Relaxed point defects in Al2GeO5 (Pnnm)

Each is one defect in a periodic cell, named by the atoms that it adds and removes. Nearby atoms may have rearranged, and its site needn't be the most stable one. Unless it was free, the lattice is the bulk crystal's, which may come from another functional.

One O vacancy (Al16Ge8O39, charge +2), loosely relaxed in r2SCAN:
63
Lattice="7.9334 0 5.664 -7.9334 0 5.664 0 -8.049 5.664" pbc="T T T"
Al -0.062 -0.006 1.472
O -0.597 -1.066 2.865
Al 2.9 -1.093 2.851
O -3.273 -0.734 3.263
O -2.12 -3.135 4.234
O 1.661 -1.083 4.207
Ge -5.912 -1.884 5.65
O 0.025 -6.421 5.661
Al 1.214 -5.075 5.658
O 0.439 -3.458 5.653
O 3.186 -3.035 5.658
O -4.441 -2.905 5.66
Al -1.194 -2.683 5.659
Ge 1.693 -2.072 5.658
O -0.556 -1.052 5.659
O 5.675 -2.868 7.017
O 2.226 -5.082 7.085
Al -3.934 -4.016 7.128
Al 3.96 -3.989 7.104
O -2.117 -3.136 7.086
O 1.657 -1.088 7.112
O -6.133 -0.823 7.067
O -1.887 -7.199 7.164
O -3.264 -0.753 8.1
O 0.543 -6.92 8.476
O -3.434 -5.15 8.524
O 4.504 -5.149 8.458
O -4.503 -2.872 8.508
O 3.435 -2.861 8.481
Ge -2.098 -2.002 8.462
Ge 5.816 -1.987 8.534
O -0.586 -1.07 8.464
Al 2.899 -1.08 8.467
Al -2.984 -6.938 8.57
Ge 2.065 -6.006 8.585
O 3.201 -7.302 8.835
O 6.049 -7.195 9.825
Al -0.016 -7.959 9.943
O -1.732 -6.952 9.891
O -5.701 -5.1 9.9
Al -3.975 -3.998 9.881
Al 4.002 -4.02 9.858
O 1.811 -0.791 9.919
Al -0.059 0 9.852
O 2.214 -4.911 9.952
O -2.235 -2.908 9.965
O 0.584 -6.844 11.323
Ge 6.02 -6.311 11.327
Ge -1.89 -5.962 11.336
O 4.763 -5.073 11.326
O -3.405 -5.044 11.326
Al 1.036 -5.007 11.324
O 0.787 -3.107 11.265
Al -1.023 -2.796 11.33
O -0.527 -0.963 11.326
O -0.742 -4.659 11.398
Al -0.018 -7.964 12.705
O 2.201 -4.889 12.7
O -1.748 -6.989 12.755
O 3.204 -7.297 13.775
Al -2.984 -6.946 14.084
Ge 2.066 -6.006 14.053
O 0.541 -6.918 14.166

One O vacancy (Al16Ge8O39), loosely relaxed in r2SCAN:
63
Lattice="7.9334 0 5.664 -7.9334 0 5.664 0 -8.049 5.664" pbc="T T T"
O -0.579 -1.048 2.819
Al 2.912 -1.089 2.859
O -3.234 -0.728 3.01
O -2.143 -3.088 4.241
O 1.686 -1.064 4.22
O 0.575 -6.88 5.663
Ge -1.692 -5.749 5.666
Al 1.102 -5.188 5.657
O 0.537 -3.426 5.65
O 3.286 -2.978 5.657
O -4.498 -2.861 5.658
Al -1.141 -2.781 5.659
Ge 1.76 -2.075 5.656
Ge -5.988 -1.889 5.651
O -0.574 -1.089 5.659
Al -0.103 -7.967 7.04
O 5.702 -2.97 7.037
O -1.779 -7 7.058
O 2.176 -5.016 7.075
Al -4.007 -4.017 7.091
Al 3.942 -4.004 7.116
O -2.145 -3.077 7.08
O 1.681 -1.073 7.099
O -6.122 -0.895 7.102
Al -2.933 -6.907 8.418
Ge -5.892 -5.996 8.428
O -3.226 -0.742 8.379
O 0.529 -6.922 8.495
Ge 2.037 -5.994 8.543
O -3.459 -5.133 8.5
O 4.48 -5.13 8.483
O -4.524 -2.875 8.5
O 3.41 -2.869 8.486
Ge -2.057 -2.018 8.5
Ge 5.862 -2.008 8.5
O -0.57 -1.052 8.508
Al 2.909 -1.081 8.458
Al 5 -6.911 8.574
O 3.193 -7.272 8.756
Al -0.024 -7.994 9.929
O -1.793 -7.004 9.879
O 6.16 -6.99 9.93
O -5.752 -5.03 9.905
O 2.13 -4.912 9.926
Al -3.992 -4.011 9.869
Al 3.929 -4.02 9.893
O -2.21 -3.006 9.948
O 1.821 -0.867 9.883
O 0.553 -6.889 11.324
Ge -1.952 -6.028 11.336
O -3.449 -5.079 11.327
Al 0.998 -5.056 11.324
O 4.507 -5.065 11.326
O 0.751 -3.164 11.283
Al -1.038 -2.851 11.33
O -0.587 -1.061 11.326
O -0.781 -4.735 11.38
Al -0.025 -7.999 12.72
O 2.12 -4.891 12.723
O -1.808 -7.036 12.773
O 3.195 -7.271 13.838
O 0.53 -6.921 14.149
Al -0.098 -7.964 15.61

One O vacancy (Al16Ge8O39, charge +1, atomic moments summing to 0.7 μB), loosely relaxed in r2SCAN:
63
Lattice="7.9334 0 5.664 -7.9334 0 5.664 0 -8.049 5.664" pbc="T T T"
O -0.595 -1.042 2.828
Al 2.903 -1.09 2.862
O -3.251 -0.727 3.136
O -2.133 -3.121 4.241
O 1.66 -1.1 4.212
O 0.393 -6.725 5.662
Ge -1.836 -5.974 5.664
Al 1.241 -5.173 5.657
O 0.474 -3.506 5.655
O 3.223 -3.02 5.658
O -4.477 -2.855 5.659
Al -1.167 -2.742 5.66
Ge 1.704 -2.099 5.659
Ge -5.961 -1.87 5.651
O -0.552 -1.09 5.659
O 5.686 -2.924 7.03
Al -0.074 -7.987 7.066
O -1.819 -7.066 7.095
O 2.236 -5.058 7.095
Al -3.995 -4.005 7.107
Al 3.962 -3.997 7.114
O -2.132 -3.117 7.081
O 1.656 -1.106 7.109
O -6.124 -0.84 7.086
O -3.244 -0.741 8.232
Al -2.954 -6.92 8.481
O 0.541 -6.918 8.491
Al 4.98 -6.925 8.508
O -3.445 -5.14 8.502
O 4.492 -5.138 8.48
O -4.513 -2.869 8.504
O 3.423 -2.861 8.483
Ge -2.076 -2.009 8.479
Ge 5.842 -1.998 8.519
Al 2.902 -1.08 8.457
O -0.585 -1.047 8.499
Ge 2.059 -6.005 8.58
O 3.2 -7.29 8.845
Al -0.02 -7.981 9.93
O 6.119 -7.058 9.892
O -1.762 -6.982 9.883
O -5.693 -5.07 9.886
O 2.149 -4.89 9.933
Al -3.972 -4.004 9.87
Al 3.94 -4.008 9.877
O 1.817 -0.812 9.899
O -2.228 -2.957 9.955
O 0.562 -6.871 11.323
Ge -1.919 -6 11.334
O -3.421 -5.061 11.326
O 4.517 -5.075 11.326
Al 1.008 -5.027 11.323
O 0.767 -3.13 11.277
Al -1.032 -2.819 11.33
O -0.557 -1.025 11.326
O -0.765 -4.695 11.384
Al -0.021 -7.985 12.719
O 2.139 -4.872 12.717
O -1.776 -7.013 12.765
O 3.203 -7.288 13.765
Ge 2.06 -6.006 14.056
O 0.541 -6.917 14.152
Al -0.07 -7.983 15.584

One O vacancy (Al16Ge8O39, charge +2), relaxed in HSE06:
63
Lattice="7.9334 0 5.664 -7.9334 0 5.664 0 -8.049 5.664" pbc="T T T"
Al -0.076 -0.025 1.492
Al 2.903 -1.095 2.849
O -0.588 -1.082 2.875
O -3.262 -0.743 3.182
O -2.116 -3.115 4.238
O 1.683 -1.071 4.218
O 0 -6.353 5.659
Al 1.204 -5.038 5.659
O 0.454 -3.414 5.657
O 3.211 -3.025 5.659
O -4.457 -2.924 5.66
Al -1.19 -2.662 5.66
Ge 1.728 -2.061 5.659
Ge -5.923 -1.903 5.654
O -0.573 -1.031 5.659
O 5.702 -2.892 7.023
O 2.209 -5.067 7.085
Al -3.933 -4.02 7.128
Al 3.966 -3.993 7.108
O -2.114 -3.113 7.084
O 1.68 -1.075 7.102
O -6.131 -0.851 7.068
O -1.882 -7.196 7.152
O -3.257 -0.755 8.171
Al 4.95 -6.945 8.431
O 0.533 -6.923 8.473
O -3.421 -5.143 8.52
O 4.514 -5.143 8.464
O -4.505 -2.879 8.505
O 3.432 -2.872 8.483
Ge -2.091 -2.006 8.469
Ge 5.829 -1.998 8.525
O -0.58 -1.082 8.452
Al 2.902 -1.085 8.471
Al -2.983 -6.939 8.557
Ge 2.047 -6.001 8.57
O 3.188 -7.289 8.761
O 6.053 -7.192 9.834
Al -0.072 -0.018 9.833
Al -0.024 -7.958 9.946
O -1.754 -6.968 9.896
O -5.721 -5.076 9.899
O 2.204 -4.93 9.948
Al -3.969 -3.999 9.878
Al 4.002 -4.023 9.857
O 1.81 -0.826 9.92
O -2.217 -2.916 9.961
O 0.572 -6.85 11.323
Ge 6.047 -6.292 11.326
Ge -1.901 -5.972 11.332
O 4.787 -5.065 11.326
O -3.408 -5.048 11.326
Al 1.031 -5.02 11.324
O 0.777 -3.121 11.287
Al -1.021 -2.815 11.328
O -0.518 -0.954 11.326
O -0.746 -4.681 11.37
Al -0.024 -7.961 12.702
O 2.196 -4.915 12.703
O -1.765 -6.992 12.751
O 3.191 -7.285 13.857
Ge 2.047 -6.001 14.071
O 0.532 -6.921 14.17

One O vacancy (Al16Ge8O39, charge +1, atomic moments summing to 0.7 μB), loosely relaxed in HSE06:
63
Lattice="7.9334 0 5.664 -7.9334 0 5.664 0 -8.049 5.664" pbc="T T T"
O -0.596 -1.043 2.83
Al 2.902 -1.093 2.86
O -3.251 -0.726 3.117
O -2.129 -3.107 4.236
O 1.666 -1.101 4.219
O 0.389 -6.729 5.662
Ge -1.832 -5.953 5.663
Al 1.237 -5.172 5.658
O 0.475 -3.499 5.656
O 3.223 -3.023 5.658
O -4.484 -2.859 5.659
Al -1.169 -2.737 5.66
Ge 1.712 -2.104 5.658
Ge -5.965 -1.879 5.653
O -0.548 -1.088 5.659
O 5.691 -2.922 7.032
Al -0.074 -7.988 7.071
O -1.819 -7.054 7.084
O 2.231 -5.064 7.097
Al -3.997 -4.002 7.105
Al 3.963 -3.999 7.113
O -2.128 -3.105 7.086
O 1.663 -1.107 7.101
O -6.122 -0.851 7.083
O -3.244 -0.741 8.25
Al -2.951 -6.919 8.477
O 0.542 -6.918 8.492
Al 4.982 -6.924 8.512
O -3.447 -5.138 8.498
O 4.49 -5.136 8.483
O -4.512 -2.874 8.507
O 3.424 -2.866 8.481
Ge -2.074 -2.003 8.482
Ge 5.844 -1.992 8.514
Al 2.901 -1.083 8.459
O -0.588 -1.046 8.497
Ge 2.055 -6.01 8.578
O 3.2 -7.289 8.828
Al -0.021 -7.981 9.928
O -1.768 -6.979 9.885
O 6.118 -7.048 9.903
O -5.698 -5.077 9.885
O 2.147 -4.901 9.93
Al -3.972 -4.007 9.872
Al 3.938 -4.006 9.879
O 1.819 -0.827 9.902
O -2.224 -2.954 9.952
O 0.556 -6.873 11.323
Ge -1.919 -5.998 11.334
O -3.416 -5.062 11.326
O 4.522 -5.069 11.326
Al 1.007 -5.03 11.324
O 0.764 -3.135 11.281
Al -1.032 -2.818 11.329
O -0.555 -1.019 11.326
O -0.766 -4.698 11.379
Al -0.022 -7.985 12.72
O 2.138 -4.885 12.72
O -1.781 -7.009 12.763
O 3.203 -7.287 13.784
Ge 2.057 -6.011 14.06
O 0.542 -6.917 14.152
Al -0.07 -7.985 15.579

One O vacancy (Al16Ge8O39), loosely relaxed in HSE06:
63
Lattice="7.9334 0 5.664 -7.9334 0 5.664 0 -8.049 5.664" pbc="T T T"
O -0.582 -1.049 2.822
Al 2.911 -1.092 2.856
O -3.234 -0.728 2.993
O -2.14 -3.074 4.236
O 1.693 -1.067 4.225
O 0.568 -6.889 5.663
Ge -1.681 -5.719 5.665
Al 1.094 -5.192 5.658
O 0.536 -3.422 5.652
O 3.282 -2.982 5.657
O -4.504 -2.866 5.658
Al -1.144 -2.777 5.661
Ge 1.764 -2.079 5.656
Ge -5.987 -1.896 5.653
O -0.569 -1.088 5.658
Al -0.107 -7.969 7.047
O -1.776 -6.984 7.047
O 5.707 -2.969 7.039
O 2.17 -5.023 7.076
Al -4.007 -4.017 7.088
Al 3.942 -4.006 7.115
O -2.141 -3.067 7.086
O 1.688 -1.077 7.094
O -6.12 -0.904 7.097
Al -2.93 -6.906 8.411
Ge -5.895 -6 8.431
O -3.228 -0.741 8.394
O 0.531 -6.921 8.498
Ge 2.035 -5.999 8.54
O -3.46 -5.131 8.498
O 4.478 -5.128 8.485
O -4.521 -2.88 8.5
O 3.413 -2.874 8.486
Ge -2.057 -2.012 8.504
Ge 5.864 -2.002 8.495
O -0.574 -1.052 8.504
Al 2.909 -1.084 8.462
Al 5.004 -6.91 8.579
O 3.195 -7.271 8.738
Al -0.026 -7.994 9.927
O -1.798 -6.999 9.879
O 6.163 -6.975 9.941
O -5.758 -5.04 9.906
O 2.127 -4.921 9.922
Al -3.993 -4.014 9.87
Al 3.93 -4.021 9.896
O -2.207 -3.003 9.945
O 1.821 -0.879 9.887
O 0.545 -6.89 11.324
Ge -1.954 -6.026 11.334
O -3.445 -5.079 11.327
Al 0.997 -5.058 11.324
O 4.512 -5.059 11.326
O 0.75 -3.167 11.285
Al -1.038 -2.849 11.329
O -0.58 -1.057 11.326
O -0.782 -4.737 11.376
Al -0.026 -8 12.721
O 2.118 -4.903 12.726
O -1.813 -7.03 12.771
O 3.196 -7.27 13.856
O 0.532 -6.921 14.146
Al -0.102 -7.965 15.603

One interstitial Cu atom (Al16CuGe8O40, charge +1), loosely relaxed in r2SCAN:
65
Lattice="7.9334 0 5.664 -7.9334 0 5.664 0 -8.049 5.664" pbc="T T T"
O -0.556 -1.084 2.789
O 1.746 -1.114 4.226
O -2.223 -2.928 4.262
Al 0.015 -0.048 4.281
O -0.733 -4.784 5.361
Al -1.018 -2.919 5.648
O 0.622 -6.929 5.657
Al 1.03 -5.08 5.701
O -4.504 -2.98 5.69
O 3.427 -2.962 5.699
Ge 1.939 -1.994 5.746
O -0.52 -1.142 5.674
Ge -6.01 -2.066 5.756
O 0.763 -3.265 6.02
O -5.94 -0.811 7.019
Al -0.053 -7.991 7.056
O -1.703 -6.958 7.096
O 2.268 -5.17 7.058
Al -3.936 -4.073 7.112
Al 4.012 -4.068 7.114
O -2.124 -3.168 7.059
O 5.792 -3.144 7.059
O 1.878 -0.865 7.113
O -3.186 -0.759 8.2
O 4.693 -0.727 8.176
Ge -2.032 -2.054 8.426
Ge 5.87 -2.022 8.423
Al -2.906 -6.96 8.511
O 0.576 -6.99 8.521
Al 5.027 -6.955 8.487
O -3.436 -5.201 8.504
O 4.54 -5.17 8.509
O -4.49 -2.906 8.483
O 3.452 -2.91 8.491
Al 2.938 -1.16 8.538
Al -4.951 -1.11 8.533
O -0.538 -1.099 8.465
Ge -5.847 -6.03 8.601
Ge 2.066 -6.029 8.595
O 3.244 -7.302 8.835
O -4.705 -7.309 9.12
O -1.797 -7.185 9.899
O 6.143 -7.179 9.899
O -5.798 -4.882 9.947
O 2.132 -4.895 9.945
Al -3.957 -3.995 9.887
Al 3.983 -4.013 9.881
O -2.219 -2.954 9.932
O 1.714 -1.181 9.903
Al -0.023 -0.055 9.932
O -0.721 -4.775 11.012
Cu -5.113 -7.41 11.207
O 0.557 -6.928 11.323
Ge -1.869 -6.065 11.265
Ge 6.02 -6.053 11.255
O -3.396 -5.147 11.298
O 4.527 -5.126 11.298
Al -1.019 -2.934 11.328
O -0.523 -1.138 11.349
Al 1.049 -5.155 11.375
O 0.752 -3.299 11.772
Al 0.027 -8.03 12.716
O 2.28 -5.184 12.738
O -1.702 -6.97 12.767
O 0.6 -6.997 14.201

One interstitial Cu atom (Al16CuGe8O40, charge +3), loosely relaxed in r2SCAN:
65
Lattice="7.9334 0 5.664 -7.9334 0 5.664 0 -8.049 5.664" pbc="T T T"
O -0.599 -1.085 2.773
O -2.277 -2.894 4.241
O 1.722 -1.152 4.231
Al 0.006 -0.079 4.257
O -0.784 -4.787 5.276
O 0.842 -6.901 5.589
Al 0.929 -4.987 5.64
Al -1.072 -2.911 5.632
O -4.54 -2.965 5.665
O 3.393 -3.039 5.69
O -0.52 -1.158 5.663
Ge -6.034 -2.03 5.766
Ge 1.926 -2.01 5.76
O 0.726 -3.264 6.128
O 2.301 -5.351 6.936
O -2.155 -3.193 7.043
O 5.751 -3.085 7.034
Al 0.042 -8.041 7.061
O -1.645 -6.925 7.076
Al -3.962 -4.058 7.063
Al 4.087 -4.027 7.112
O -6.04 -0.827 7.074
O 1.883 -0.841 7.099
O -3.215 -0.776 8.148
O 4.582 -0.64 8.176
O -4.533 -2.912 8.445
O 3.433 -2.922 8.448
Ge -2.045 -2.054 8.393
Ge 5.797 -1.958 8.413
O -0.536 -1.129 8.439
O 0.591 -7.002 8.512
Al -2.85 -6.921 8.497
O -3.489 -5.209 8.464
O 4.494 -5.187 8.475
Al 2.881 -1.207 8.547
Al -4.98 -1.119 8.528
Ge 2.086 -6.075 8.629
Ge -5.862 -5.993 8.557
O 3.261 -7.326 8.91
O -4.711 -7.186 9.411
Al -3.962 -3.952 9.829
O -1.785 -7.229 9.875
O 6.18 -7.188 9.885
O 2.084 -4.858 9.888
O -5.85 -4.818 9.906
Al 3.954 -4.003 9.863
O -2.267 -2.932 9.92
O 1.701 -1.171 9.893
Al 0.027 -0.094 9.879
O -0.797 -4.733 10.994
Cu -5.058 -6.56 11.208
Ge 5.968 -6.065 11.229
O 0.449 -6.887 11.298
Ge -1.765 -6.151 11.262
O -3.458 -5.337 11.265
Al 1 -5.102 11.34
O 4.485 -5.133 11.262
Al -1.043 -2.887 11.307
O -0.496 -1.088 11.331
O 0.713 -3.275 11.735
Al 0.02 -8.046 12.705
O 2.258 -5.19 12.682
O -1.7 -6.998 12.791
Al -2.899 -6.989 14.16
O 0.636 -7.02 14.17

One interstitial Cu atom (Al16CuGe8O40, charge -1), loosely relaxed in r2SCAN:
65
Lattice="7.9334 0 5.664 -7.9334 0 5.664 0 -8.049 5.664" pbc="T T T"
Al 0.043 -0.023 1.404
Ge -1.976 -2.022 2.938
O -0.482 -1.093 2.872
O -3.185 -0.776 3.144
O 1.843 -0.843 4.224
O -2.128 -3.135 4.305
O 0.728 -3.261 5.299
Ge 1.849 -1.937 5.608
O 0.582 -6.888 5.694
Al 1.035 -5.093 5.657
O -4.609 -2.946 5.66
Al -1.033 -2.901 5.716
O 3.383 -2.809 5.665
O -0.511 -1.125 5.68
Ge -1.92 -6.02 5.797
O -0.739 -4.753 6.076
O -1.822 -7.192 7.108
O 2.128 -4.85 7.069
Al -4.04 -3.972 7.13
Al 3.955 -3.919 7.131
O -2.25 -2.863 7.078
O 5.733 -2.931 7.114
O -6.163 -1.074 7.117
O 1.69 -1.127 7.165
O 3.27 -7.278 8.157
O 0.637 -6.965 8.442
Ge -5.795 -6.014 8.429
Ge 2.111 -5.985 8.428
Al 5.044 -6.916 8.54
O -3.481 -5.152 8.505
O 4.47 -5.137 8.529
O -4.536 -2.863 8.518
O 3.392 -2.883 8.538
Al -4.971 -1.074 8.499
Al 2.969 -1.105 8.461
Al -2.895 -6.962 8.579
Ge -2.025 -1.973 8.587
O -0.51 -1.061 8.578
O -3.207 -0.722 8.902
O -1.519 -6.931 9.775
O 6.229 -6.906 9.946
O -5.69 -5.102 9.947
Al -3.969 -3.974 9.912
Al 3.917 -4.038 9.916
O -2.155 -3.112 9.914
Al 0.053 -7.961 9.955
O 2.204 -5.116 9.957
O 1.995 -0.808 9.985
Cu -4.336 -7.6 10.96
O 0.672 -3.364 11.055
Ge -2.349 -6.367 11.322
Al 0.917 -5.215 11.328
Ge 1.776 -2.023 11.292
O -0.398 -1.166 11.323
O 0.705 -6.998 11.384
O 4.516 -5.073 11.39
O -3.383 -4.838 11.387
Al -1.106 -3.172 11.356
O -0.895 -5.001 11.508
Al 0.002 -8.018 12.744
O 2.081 -4.89 12.733
O -1.712 -7.146 12.881
O 3.268 -7.318 13.729
O 0.632 -6.962 14.194
Al 0.008 -7.964 15.637

One interstitial Cu atom (Al16CuGe8O40, atomic moments summing to 0.6 μB), loosely relaxed in r2SCAN:
65
Lattice="7.9334 0 5.664 -7.9334 0 5.664 0 -8.049 5.664" pbc="T T T"
O -0.542 -1.098 2.804
O 1.727 -1.116 4.229
O -2.233 -2.931 4.27
Al 0.024 -0.031 4.282
O -0.741 -4.791 5.348
Al -1.025 -2.928 5.646
O 0.603 -6.94 5.66
Al 1.023 -5.12 5.702
O -4.529 -2.974 5.698
O 3.412 -2.896 5.699
O -0.522 -1.146 5.681
Ge 1.898 -1.981 5.755
O 0.747 -3.279 6.018
Al 0.019 -8.04 7.051
O -1.711 -6.967 7.084
O 2.249 -5.141 7.063
Al -3.961 -4.071 7.111
Al 3.986 -4.019 7.123
O -2.129 -3.161 7.056
O 5.774 -3.127 7.074
O -6.083 -0.91 7.108
O 1.859 -0.869 7.133
O -3.199 -0.78 8.209
O 4.7 -0.735 8.18
Ge -2.015 -2.046 8.424
Ge 5.88 -2.013 8.438
O 0.592 -6.993 8.505
Al -2.889 -6.95 8.483
O -3.438 -5.181 8.501
O 4.505 -5.173 8.501
O -4.518 -2.907 8.481
O 3.419 -2.898 8.508
Al -4.98 -1.118 8.532
O -0.514 -1.113 8.477
Al 2.942 -1.126 8.549
Ge -5.861 -6.014 8.586
Ge 2.082 -6.039 8.58
O 3.242 -7.322 8.859
O -4.69 -7.29 8.996
O -1.719 -7.161 9.832
O 6.12 -7.191 9.893
O 2.117 -4.919 9.944
Al -3.966 -3.954 9.881
Al 3.948 -4.019 9.888
O -2.213 -2.969 9.916
O 1.74 -1.118 9.92
O -5.802 -4.893 9.954
Al 0.005 -0.06 9.954
O -0.82 -4.882 11.14
Cu -4.441 -7.206 11.188
Ge 6.017 -6.066 11.246
O 0.63 -6.97 11.316
Ge -2.049 -6.186 11.302
O 4.519 -5.126 11.3
O -3.424 -5.004 11.298
Al -1.048 -2.999 11.324
O -0.527 -1.167 11.348
Al 0.984 -5.185 11.355
Ge 1.895 -2.047 11.414
O 0.725 -3.328 11.612
Al 0.037 -8.015 12.724
O 2.23 -5.139 12.733
O -1.611 -6.973 12.843
Al -2.918 -6.978 14.128
O 0.604 -6.998 14.219

One interstitial Cu atom (Al16CuGe8O40, charge +2, atomic moments summing to 1 μB), loosely relaxed in r2SCAN:
65
Lattice="7.9334 0 5.664 -7.9334 0 5.664 0 -8.049 5.664" pbc="T T T"
O -0.583 -1.085 2.77
O -2.264 -2.89 4.243
O 1.726 -1.148 4.237
Al 0.002 -0.074 4.261
O -0.778 -4.78 5.284
O 0.768 -6.922 5.605
Al -1.056 -2.912 5.633
Al 0.941 -5.028 5.664
O -4.536 -2.957 5.675
O 3.393 -3.024 5.691
O -0.519 -1.151 5.668
Ge -6.038 -2.031 5.767
Ge 1.917 -2.011 5.768
O 0.73 -3.275 6.113
Al 0.032 -8.024 7.047
O 2.3 -5.336 6.961
O -2.146 -3.18 7.044
O 5.767 -3.123 7.033
O -1.667 -6.921 7.082
Al -3.959 -4.054 7.08
Al 4.061 -4.042 7.108
O -6.035 -0.827 7.075
O 1.881 -0.84 7.106
O -3.219 -0.759 8.136
O 4.631 -0.678 8.129
Ge -2.056 -2.044 8.397
Ge 5.823 -1.982 8.399
O -0.549 -1.11 8.45
O 0.582 -6.998 8.518
Al -2.888 -6.941 8.492
O -3.482 -5.204 8.474
O 4.499 -5.177 8.488
O -4.516 -2.907 8.456
O 3.438 -2.905 8.456
Al -4.98 -1.118 8.533
Ge 2.078 -6.06 8.616
Ge -5.86 -6.011 8.558
Al 2.909 -1.156 8.554
O 3.252 -7.319 8.908
O -4.713 -7.249 9.28
Al -3.963 -3.966 9.841
O -1.806 -7.223 9.878
O 6.153 -7.183 9.888
O -5.845 -4.854 9.92
O 2.092 -4.86 9.898
Al 3.958 -3.99 9.865
O -2.264 -2.925 9.922
O 1.699 -1.172 9.896
Al 0.013 -0.071 9.904
O -0.767 -4.739 10.954
Cu -5.034 -6.648 11.2
Ge -1.791 -6.114 11.248
Ge 5.978 -6.055 11.234
O 0.467 -6.893 11.301
O -3.444 -5.292 11.267
Al 1.011 -5.109 11.341
O 4.493 -5.118 11.27
Al -1.036 -2.9 11.303
O -0.513 -1.109 11.333
O 0.721 -3.283 11.755
Al 0.014 -8.038 12.707
O 2.26 -5.191 12.689
O -1.707 -6.97 12.779
Al -2.909 -6.972 14.154
O 0.613 -7.008 14.173
